Relaxed surfaces of GaAl3O6 (Cm)

Miller indices refer to the conventional cell with roughly a = 11.9 Å, b = 2.9 Å, c = 5.7 Å, beta = 104.1°. A slab's termination, or an adsorbate's site, needn't be the most stable one. Unless it was free, the lattice is the bulk crystal's, which may come from another functional.

A (100) slab (9 Al, 3 Ga and 18 O atoms), relaxed in r2SCAN with the first 10 atoms held:
30
Lattice="2.932 0 0 0 5.6756 0 0 0 29.5096" pbc="T T F"
O 1.466 4.271 12.743
O 1.466 1.166 12.872
Al 0 5.649 12.901
Al 1.466 2.734 13.695
O 0 2.772 14.688
O 0 5.506 14.731
Ga 1.466 5.569 15.799
O 1.466 1.503 16.633
Al 0 2.655 16.575
O 1.466 3.983 16.767
O 0 0.111 7.002
O 0 2.587 7.029
Al 1.466 1.344 7.232
Al 0 4.193 7.85
O 1.466 4.209 8.871
O 1.466 1.313 9.027
Ga 0 1.363 10.079
Al 1.466 4.121 10.78
O 0 2.98 10.877
O 0 5.438 10.996
O 0 2.818 18.513
O 0 5.365 18.62
Al 1.466 4.184 18.692
Al 0 1.262 19.402
O 1.466 1.291 20.379
O 1.466 4.077 20.543
Ga 0 4.099 21.648
Al 1.466 1.27 22.203
O 0 0.073 22.475
O 0 2.458 22.498

A (010) slab (21 Al, 7 Ga and 42 O atoms), relaxed in r2SCAN:
70
Lattice="5.6756 0 0 2.7644 11.5455 0 0 0 22.736" pbc="T T F"
O 2.792 5.647 6.809
O 5.937 1.879 6.901
O 2.784 2.245 6.895
O 5.607 9.304 6.854
O 5.676 5.888 7.001
O 2.611 9.62 6.987
Ga 4.314 1.352 7.084
Al 4.163 10.167 7.191
Al 2.837 4.008 7.28
Al 5.591 7.563 7.284
O 4.136 0.012 8.312
Al 1.338 1.814 8.339
Ga 2.785 6.72 8.251
Al 5.649 4.826 8.355
Al 7.156 9.712 8.357
O 4.279 11.455 8.376
O 1.469 3.776 8.47
O 4.133 3.902 8.521
O 4.318 7.711 8.54
O 6.929 7.816 8.509
Ga 4.25 1.014 9.872
O 5.885 1.808 9.867
O 2.682 2.022 9.871
O 5.683 5.742 9.911
O 2.733 5.759 9.869
O 5.713 9.57 9.888
O 2.599 9.785 9.897
Al 4.193 10.537 9.916
Al 2.895 3.933 9.962
Al 5.547 7.623 9.96
O 4.158 0.003 11.368
Al 1.333 1.822 11.368
O 1.504 3.753 11.368
O 4.094 3.894 11.368
Al 5.651 4.746 11.368
Ga 2.783 6.808 11.368
O 4.375 7.694 11.368
O 6.889 7.829 11.368
Al 7.102 9.729 11.368
O 4.252 11.517 11.368
Al 2.895 3.933 12.774
O 5.683 5.742 12.825
Al 5.547 7.623 12.776
O 5.713 9.57 12.848
O 2.599 9.785 12.839
Al 4.193 10.537 12.82
Ga 4.25 1.014 12.864
O 5.885 1.808 12.869
O 2.682 2.022 12.865
O 2.733 5.759 12.867
O 4.133 3.902 14.215
O 4.318 7.711 14.196
O 6.929 7.816 14.226
O 1.469 3.776 14.266
O 4.136 0.012 14.424
Al 1.338 1.814 14.397
Al 5.649 4.826 14.38
Al 7.156 9.712 14.379
O 4.279 11.455 14.36
Ga 2.785 6.72 14.485
Al 2.837 4.008 15.456
Al 5.591 7.563 15.452
Al 4.163 10.167 15.545
Ga 4.314 1.352 15.652
O 5.676 5.888 15.735
O 2.611 9.62 15.749
O 5.937 1.879 15.835
O 2.784 2.245 15.841
O 2.792 5.647 15.927
O 5.607 9.304 15.882

A (20-1) slab (9 Al, 3 Ga and 18 O atoms), relaxed in r2SCAN with the first 10 atoms held:
30
Lattice="2.932 0 0 1.466 7.1508 0 0 0 26.6391" pbc="T T F"
Ga 1.466 0.431 11.552
O 2.932 1.331 12.132
O 1.466 3.664 12.308
O 2.932 5.959 12.359
Al 2.932 2.723 13.328
Al 1.466 5.326 13.324
O 1.466 2.043 14.308
O 2.932 4.387 14.283
O 1.466 6.78 14.532
Al 1.466 0.453 15.087
O 2.932 4.874 7.062
Ga 1.466 3.988 7.574
O 1.466 7.072 7.776
O 1.466 2.241 7.864
Al 2.932 6.24 8.413
Al 2.932 1.456 8.714
O 1.466 5.081 9.334
O 1.466 0.509 9.734
O 2.932 2.888 9.995
Al 1.466 3.715 10.497
Ga 2.932 4.284 16.132
O 1.466 5.21 16.642
O 1.466 0.42 16.861
O 2.932 2.953 17.419
Al 1.466 6.562 17.944
Al 1.466 1.781 18.257
O 2.932 5.712 18.744
O 2.932 0.939 18.893
Al 2.932 4.013 19.038
O 1.466 3.265 19.537

A (40-1) slab (12 Al, 4 Ga and 24 O atoms), relaxed in r2SCAN with the first 14 atoms held:
40
Lattice="2.932 0 0 1.466 11.4564 0 0 0 25.7688" pbc="T T F"
O 2.932 2.933 10.721
O 2.932 9.776 11.055
O 1.466 5.001 11.816
O 2.932 0.413 12.241
Al 2.932 3.731 12.374
Ga 2.932 8.894 12.69
O 2.932 7.083 12.78
O 1.466 2.716 13
Al 1.466 0.946 13.079
Al 1.466 6.118 13.412
O 1.466 9.487 13.581
O 2.932 4.873 13.915
O 1.466 0.098 14.676
O 1.466 6.967 15.101
O 1.466 5.385 7.145
O 2.932 8.142 7.491
Ga 1.466 7.132 7.639
Al 2.932 4.379 7.886
O 1.466 3.246 8.191
O 1.466 9.957 9.003
Al 2.932 8.979 9.277
O 2.932 5.31 9.449
O 1.466 7.528 9.675
Ga 1.466 2.33 9.805
O 1.466 0.561 9.945
Al 1.466 5.856 10.26
Al 1.466 11.034 10.507
Al 1.466 10.24 15.296
Ga 2.932 3.915 15.461
O 2.932 9.218 15.825
Al 2.932 7.497 15.946
O 2.932 2.242 16.189
O 1.466 4.534 16.323
Al 1.466 0.842 16.515
O 1.466 11.31 16.788
O 2.932 6.598 17.501
Al 1.466 5.455 17.863
Al 2.932 2.696 18.099
O 1.466 1.82 18.284
O 2.932 4.4 18.553
